Relaxed surfaces of TaS2 (R3m)

Miller indices refer to the conventional cell with roughly a = 3.4 Å, c = 37.4 Å. A slab's termination, or an adsorbate's site, needn't be the most stable one. Unless it was free, the lattice is the bulk crystal's, which may come from another functional.

A (0001) slab (4 S and 2 Ta atoms, net moment 0.6 μB), relaxed in r2SCAN with the first 2 atoms held:
6
Lattice="3.3441 0 0 -1.672 2.8961 0 0 0 23.9892" pbc="T T F"
S 0 0 10.538
S 0 1.931 13.49
S 0 0 7.44
Ta 0 1.931 8.985
Ta 1.672 0.965 15.015
S 0 0 16.547

A (0001) slab (4 S and 2 Ta atoms, net moment 0.6 μB), relaxed in r2SCAN with the first 3 atoms held:
6
Lattice="3.3441 0 0 -1.672 2.8961 0 0 0 23.9892" pbc="T T F"
S 0 0 6.19
Ta 0 1.931 7.735
S 0 0 9.288
S 0 1.931 12.45
Ta 1.672 0.965 13.975
S 0 0 15.506

A (0001) slab with H added as an adsorbate (1 H, 16 S and 8 Ta atoms), relaxed in r2SCAN with the first 12 atoms held:
25
Lattice="6.6882 0 0 -3.3441 5.7921 0 0 0 23.9892" pbc="T T F"
S 0 0 6.192
S 3.344 0 6.192
S -1.672 2.896 6.192
S 1.672 2.896 6.192
Ta 1.672 0.965 7.724
Ta 5.016 0.965 7.724
Ta 0 3.861 7.724
Ta 3.344 3.861 7.724
S 0 1.931 9.249
S 3.344 1.931 9.249
S -1.672 4.827 9.249
S 1.672 4.827 9.249
S 3.344 0.02 12.396
S 1.689 2.886 12.396
S 4.999 2.886 12.396
S 0 0 12.561
Ta 3.344 1.931 13.961
Ta 0 2.061 13.966
Ta -1.559 4.762 13.966
Ta 1.559 4.762 13.966
S 0 0 15.388
S 3.344 0.019 15.546
S 1.689 2.886 15.546
S 4.999 2.886 15.546
H 0 0 16.739

A (0001) slab with S added as an adsorbate (17 S and 8 Ta atoms), relaxed in r2SCAN with the first 12 atoms held:
25
Lattice="6.6882 0 0 -3.3441 5.7921 0 0 0 23.9892" pbc="T T F"
S 0 0 6.192
S 3.344 0 6.192
S -1.672 2.896 6.192
S 1.672 2.896 6.192
Ta 1.672 0.965 7.724
Ta 5.016 0.965 7.724
Ta 0 3.861 7.724
Ta 3.344 3.861 7.724
S 0 1.931 9.249
S 3.344 1.931 9.249
S -1.672 4.827 9.249
S 1.672 4.827 9.249
S 3.344 0.024 12.418
S 1.693 2.884 12.418
S 4.996 2.884 12.418
S 0 0 12.581
Ta 3.344 1.931 14.002
Ta 0 2.05 13.988
Ta -1.569 4.767 13.988
Ta 1.569 4.767 13.988
S 0 0 15.442
S 3.344 0.015 15.566
S 1.685 2.889 15.566
S 5.003 2.889 15.566
S 0 0 17.389

A (0001) slab with S added as an adsorbate (17 S and 8 Ta atoms, net moment 2.8 μB), relaxed in r2SCAN with the first 12 atoms held:
25
Lattice="6.6882 0 0 -3.3441 5.7921 0 0 0 23.9892" pbc="T T F"
S 0 0 6.19
S 3.344 0 6.19
S -1.672 2.896 6.19
S 1.672 2.896 6.19
Ta 0 1.931 7.735
Ta 3.344 1.931 7.735
Ta -1.672 4.827 7.735
Ta 1.672 4.827 7.735
S 0 0 9.288
S 3.344 0 9.288
S -1.672 2.896 9.288
S 1.672 2.896 9.288
S 0 1.952 12.455
S -1.654 4.816 12.455
S 1.654 4.816 12.455
S 3.344 1.931 12.555
Ta 1.584 0.914 14.003
Ta 5.104 0.914 14.003
Ta 0 3.861 14.02
Ta 3.344 3.963 14.003
S 3.344 0.006 15.508
S 1.677 2.893 15.508
S 5.011 2.893 15.508
S 0 0 15.636
S 0 0 17.579

A (0001) slab (4 S and 2 Ta atoms), relaxed in RPBE with the first 2 atoms held:
6
Lattice="3.3441 0 0 -1.672 2.8961 0 0 0 24.0227" pbc="T T F"
S 0 0 10.566
S 0 1.931 13.482
S 0 0 7.42
Ta 0 1.931 8.989
Ta 1.672 0.965 15.04
S 0 0 16.604

A (0001) slab (4 S and 2 Ta atoms), relaxed in RPBE with the first 3 atoms held:
6
Lattice="3.3441 0 0 -1.672 2.8961 0 0 0 24.0227" pbc="T T F"
S 0 0 6.17
Ta 0 1.931 7.739
S 0 0 9.316
S 0 1.931 14.125
Ta 1.672 0.965 15.682
S 0 0 17.242

A (0001) slab with H added as an adsorbate (1 H, 12 S and 6 Ta atoms), relaxed in RPBE with the first 9 atoms held:
19
Lattice="0 5.7921 0 -5.0161 2.8961 0 0 0 24.0227" pbc="T T F"
S 0 0 6.169
S -1.672 2.896 6.169
S -3.344 5.792 6.169
Ta -1.672 0.965 7.732
Ta -3.344 3.861 7.732
Ta 0 3.861 7.732
S -3.344 1.931 9.291
S 0 1.931 9.291
S -1.672 4.827 9.291
S -1.77 2.953 13.955
S -3.442 5.849 13.955
S -0.098 0.057 14.09
Ta -3.374 1.948 15.541
Ta -0.098 2.066 15.542
Ta -1.838 4.844 15.542
S -0.098 0.057 17.025
S -1.77 2.953 17.145
S -3.442 5.849 17.145
H -0.098 0.057 18.385

A (0001) slab with H added as an adsorbate (1 H, 12 S and 6 Ta atoms), relaxed in RPBE with the first 9 atoms held:
19
Lattice="0 5.7921 0 -5.0161 2.8961 0 0 0 24.0227" pbc="T T F"
S 0 0 6.169
S -1.672 2.896 6.169
S -3.344 5.792 6.169
Ta -1.672 0.965 7.732
Ta -3.344 3.861 7.732
Ta 0 3.861 7.732
S -3.344 1.931 9.291
S 0 1.931 9.291
S -1.672 4.827 9.291
S -2.002 2.723 14.019
S -3.662 5.599 14.019
S -0.326 5.607 14.062
Ta -0.337 1.768 15.591
Ta -2.001 4.64 15.591
Ta -3.657 7.518 15.591
S -1.991 2.7 17.174
S -3.676 5.619 17.174
S -0.186 5.688 17.284
H -1.414 4.978 17.552

A (0001) slab (12 S and 6 Ta atoms), relaxed in RPBE with the first 9 atoms held:
18
Lattice="0 5.7921 0 -5.0161 2.8961 0 0 0 24.0227" pbc="T T F"
S 0 0 6.169
S -1.672 2.896 6.169
S -3.344 5.792 6.169
Ta -1.672 0.965 7.732
Ta -3.344 3.861 7.732
Ta 0 3.861 7.732
S -3.344 1.931 9.291
S 0 1.931 9.291
S -1.672 4.827 9.291
S -4.952 2.859 14.019
S -1.608 2.859 14.019
S -3.28 5.755 14.019
Ta -3.28 1.894 15.593
Ta -4.952 4.79 15.593
Ta -1.608 4.79 15.593
S -4.952 2.859 17.163
S -1.608 2.859 17.163
S -3.28 5.755 17.163

A (0001) slab with N added as an adsorbate (1 N, 16 S and 8 Ta atoms, net moment 0.6 μB), relaxed in r2SCAN with the first 12 atoms held:
25
Lattice="6.6882 0 0 -3.3441 5.7921 0 0 0 23.9892" pbc="T T F"
S 0 0 6.192
S 3.344 0 6.192
S -1.672 2.896 6.192
S 1.672 2.896 6.192
Ta 1.672 0.965 7.724
Ta 5.016 0.965 7.724
Ta 0 3.861 7.724
Ta 3.344 3.861 7.724
S 0 1.931 9.249
S 3.344 1.931 9.249
S -1.672 4.827 9.249
S 1.672 4.827 9.249
S 3.359 0.026 12.419
S -1.671 2.898 12.419
S 1.701 2.898 12.419
S 0.015 0.01 12.587
Ta 3.359 1.941 13.994
Ta 0.015 2.057 13.995
Ta -1.557 4.779 13.996
Ta 1.587 4.779 13.995
S 0.015 0.01 15.466
S 3.359 0.027 15.567
S -1.672 2.898 15.567
S 1.702 2.898 15.567
N 0.014 0.012 17.035

A (0001) slab with N added as an adsorbate (1 N, 16 S and 8 Ta atoms), relaxed in r2SCAN with the first 12 atoms held:
25
Lattice="6.6882 0 0 -3.3441 5.7921 0 0 0 23.9892" pbc="T T F"
S 0 0 6.192
S 3.344 0 6.192
S -1.672 2.896 6.192
S 1.672 2.896 6.192
Ta 1.672 0.965 7.724
Ta 5.016 0.965 7.724
Ta 0 3.861 7.724
Ta 3.344 3.861 7.724
S 0 1.931 9.249
S 3.344 1.931 9.249
S -1.672 4.827 9.249
S 1.672 4.827 9.249
S 3.383 0.023 12.437
S 1.647 2.881 12.412
S 0.008 0.028 12.469
S -1.644 2.889 12.469
Ta 0.072 1.972 14.026
Ta 3.297 1.969 13.987
Ta -1.642 4.844 13.962
Ta 1.682 4.767 13.987
S 3.518 0.1 15.519
S 1.668 2.894 15.595
S 4.908 2.929 15.651
S 3.319 5.682 15.651
N -1.879 4.707 16.049

A (0001) slab with N added as an adsorbate (1 N, 16 S and 8 Ta atoms, net moment 2.7 μB), relaxed in r2SCAN with the first 12 atoms held:
25
Lattice="6.6882 0 0 -3.3441 5.7921 0 0 0 23.9892" pbc="T T F"
S 0 0 6.19
S 3.344 0 6.19
S -1.672 2.896 6.19
S 1.672 2.896 6.19
Ta 0 1.931 7.735
Ta 3.344 1.931 7.735
Ta -1.672 4.827 7.735
Ta 1.672 4.827 7.735
S 0 0 9.288
S 3.344 0 9.288
S -1.672 2.896 9.288
S 1.672 2.896 9.288
S 1.71 4.849 12.429
S 0.076 1.913 12.523
S 3.31 1.911 12.491
S -1.649 4.901 12.523
Ta 4.987 1.029 13.938
Ta 3.385 3.804 13.938
Ta 0.065 3.899 13.976
Ta 1.668 0.963 14.2
S -1.62 2.926 15.508
S 1.739 3.08 15.54
S 0.193 5.758 15.54
S 3.169 5.691 15.698
N 1.193 0.689 16.114

A (0001) slab with N added as an adsorbate (1 N, 16 S and 8 Ta atoms, net moment 2.4 μB), relaxed in r2SCAN with the first 12 atoms held:
25
Lattice="6.6882 0 0 -3.3441 5.7921 0 0 0 23.9892" pbc="T T F"
S 0 0 6.192
S 3.344 0 6.192
S -1.672 2.896 6.192
S 1.672 2.896 6.192
Ta 1.672 0.965 7.724
Ta 5.016 0.965 7.724
Ta 0 3.861 7.724
Ta 3.344 3.861 7.724
S 0 1.931 9.249
S 3.344 1.931 9.249
S -1.672 4.827 9.249
S 1.672 4.827 9.249
S -1.672 2.896 12.368
S 1.672 2.978 12.391
S 0.071 5.751 12.391
S 3.273 5.751 12.391
N 1.672 0.965 14.001
Ta -0.056 1.963 13.989
Ta 3.4 1.963 13.989
Ta -1.672 4.762 13.989
Ta 1.672 4.827 13.983
S -1.672 2.896 15.608
S 1.672 2.986 15.577
S 0.078 5.747 15.577
S 3.266 5.747 15.577

A (0001) slab with OH added as an adsorbate (1 H, 1 O, 12 S and 6 Ta atoms), relaxed in RPBE with the first 9 atoms held:
20
Lattice="0 5.7921 0 -5.0161 2.8961 0 0 0 24.0227" pbc="T T F"
S 0 0 6.169
S -1.672 2.896 6.169
S -3.344 5.792 6.169
Ta -1.672 0.965 7.732
Ta -3.344 3.861 7.732
Ta 0 3.861 7.732
S -3.344 1.931 9.291
S 0 1.931 9.291
S -1.672 4.827 9.291
S -1.904 2.873 13.931
S -3.566 5.765 13.933
S -0.231 5.766 14.094
Ta -0.229 2.005 15.52
Ta -1.981 4.751 15.534
Ta -3.494 7.649 15.524
S -0.231 5.78 16.947
S -1.904 2.866 17.135
S -3.576 5.764 17.139
O -0.267 5.782 18.618
H -4.748 3.659 18.896

A (0001) slab with OH added as an adsorbate (1 H, 1 O, 12 S and 6 Ta atoms), relaxed in RPBE with the first 9 atoms held:
20
Lattice="0 5.7921 0 -5.0161 2.8961 0 0 0 24.0227" pbc="T T F"
S 0 0 6.17
S -1.672 2.896 6.17
S -3.344 5.792 6.17
Ta -3.344 1.931 7.739
Ta 0 1.931 7.739
Ta -1.672 4.827 7.739
S 0 0 9.316
S -1.672 2.896 9.316
S -3.344 5.792 9.316
S -0.013 1.781 14.203
S -1.721 4.623 14.204
S -3.33 7.524 14.201
Ta -3.433 3.632 15.781
Ta -0.016 3.757 15.767
Ta -1.621 6.533 15.767
S -1.684 2.711 17.311
S -3.36 5.612 17.31
S -0.013 5.613 17.318
O -4.957 8.557 19.057
H -0.781 5.266 19.366

A (0001) slab with N added as an adsorbate (1 N, 12 S and 6 Ta atoms), relaxed in RPBE with the first 9 atoms held:
19
Lattice="0 5.7921 0 -5.0161 2.8961 0 0 0 24.0227" pbc="T T F"
S 0 0 6.169
S -1.672 2.896 6.169
S -3.344 5.792 6.169
Ta -1.672 0.965 7.732
Ta -3.344 3.861 7.732
Ta 0 3.861 7.732
S -3.344 1.931 9.291
S 0 1.931 9.291
S -1.672 4.827 9.291
S -5.006 2.994 13.932
S -1.682 2.994 13.932
S -3.344 5.833 13.932
Ta -3.344 1.995 15.495
Ta -0.016 2.016 15.509
Ta -1.656 4.912 15.509
S -3.344 5.735 17.074
S -4.976 3.088 17.193
S -1.712 3.088 17.193
N -3.344 2.318 17.617

A (0001) slab with N added as an adsorbate (1 N, 12 S and 6 Ta atoms), relaxed in RPBE with the first 9 atoms held:
19
Lattice="0 5.7921 0 -5.0161 2.8961 0 0 0 24.0227" pbc="T T F"
S 0 0 6.169
S -1.672 2.896 6.169
S -3.344 5.792 6.169
Ta -1.672 0.965 7.732
Ta -3.344 3.861 7.732
Ta 0 3.861 7.732
S -3.344 1.931 9.291
S 0 1.931 9.291
S -1.672 4.827 9.291
S -1.7 2.912 14.105
S -3.316 5.808 14.105
S 0 5.76 14.105
Ta 0 1.931 15.622
Ta -3.344 1.931 15.701
Ta -1.672 4.827 15.701
S -1.719 2.923 17.335
S 0 5.738 17.335
S -3.298 5.819 17.335
N 0 1.931 17.741

A (0001) slab with N added as an adsorbate (1 N, 12 S and 6 Ta atoms), relaxed in RPBE with the first 9 atoms held:
19
Lattice="0 5.7921 0 -5.0161 2.8961 0 0 0 24.0227" pbc="T T F"
S 0 0 6.169
S -1.672 2.896 6.169
S -3.344 5.792 6.169
Ta -1.672 0.965 7.732
Ta -3.344 3.861 7.732
Ta 0 3.861 7.732
S -3.344 1.931 9.291
S 0 1.931 9.291
S -1.672 4.827 9.291
S -1.694 2.909 14.19
S -3.366 5.805 14.19
S -0.022 0.013 14.339
Ta -3.301 1.906 15.804
Ta -0.022 2.019 15.804
Ta -1.76 4.802 15.804
S -0.023 0.013 17.346
S -1.694 2.909 17.393
S -3.366 5.805 17.393
N -0.021 0.012 18.879

A (0001) slab with N added as an adsorbate (1 N, 12 S and 6 Ta atoms), relaxed in RPBE with the first 9 atoms held:
19
Lattice="0 5.7921 0 -5.0161 2.8961 0 0 0 24.0227" pbc="T T F"
S 0 0 6.169
S -1.672 2.896 6.169
S -3.344 5.792 6.169
Ta -1.672 0.965 7.732
Ta -3.344 3.861 7.732
Ta 0 3.861 7.732
S -3.344 1.931 9.291
S 0 1.931 9.291
S -1.672 4.827 9.291
S -4.952 2.859 13.966
S -1.672 2.971 13.966
S -3.409 5.755 13.966
N -1.672 0.965 15.645
Ta -3.418 1.973 15.626
Ta -1.672 4.741 15.626
Ta -4.942 4.87 15.626
S -4.944 2.855 17.287
S -1.672 2.979 17.287
S -3.416 5.751 17.287
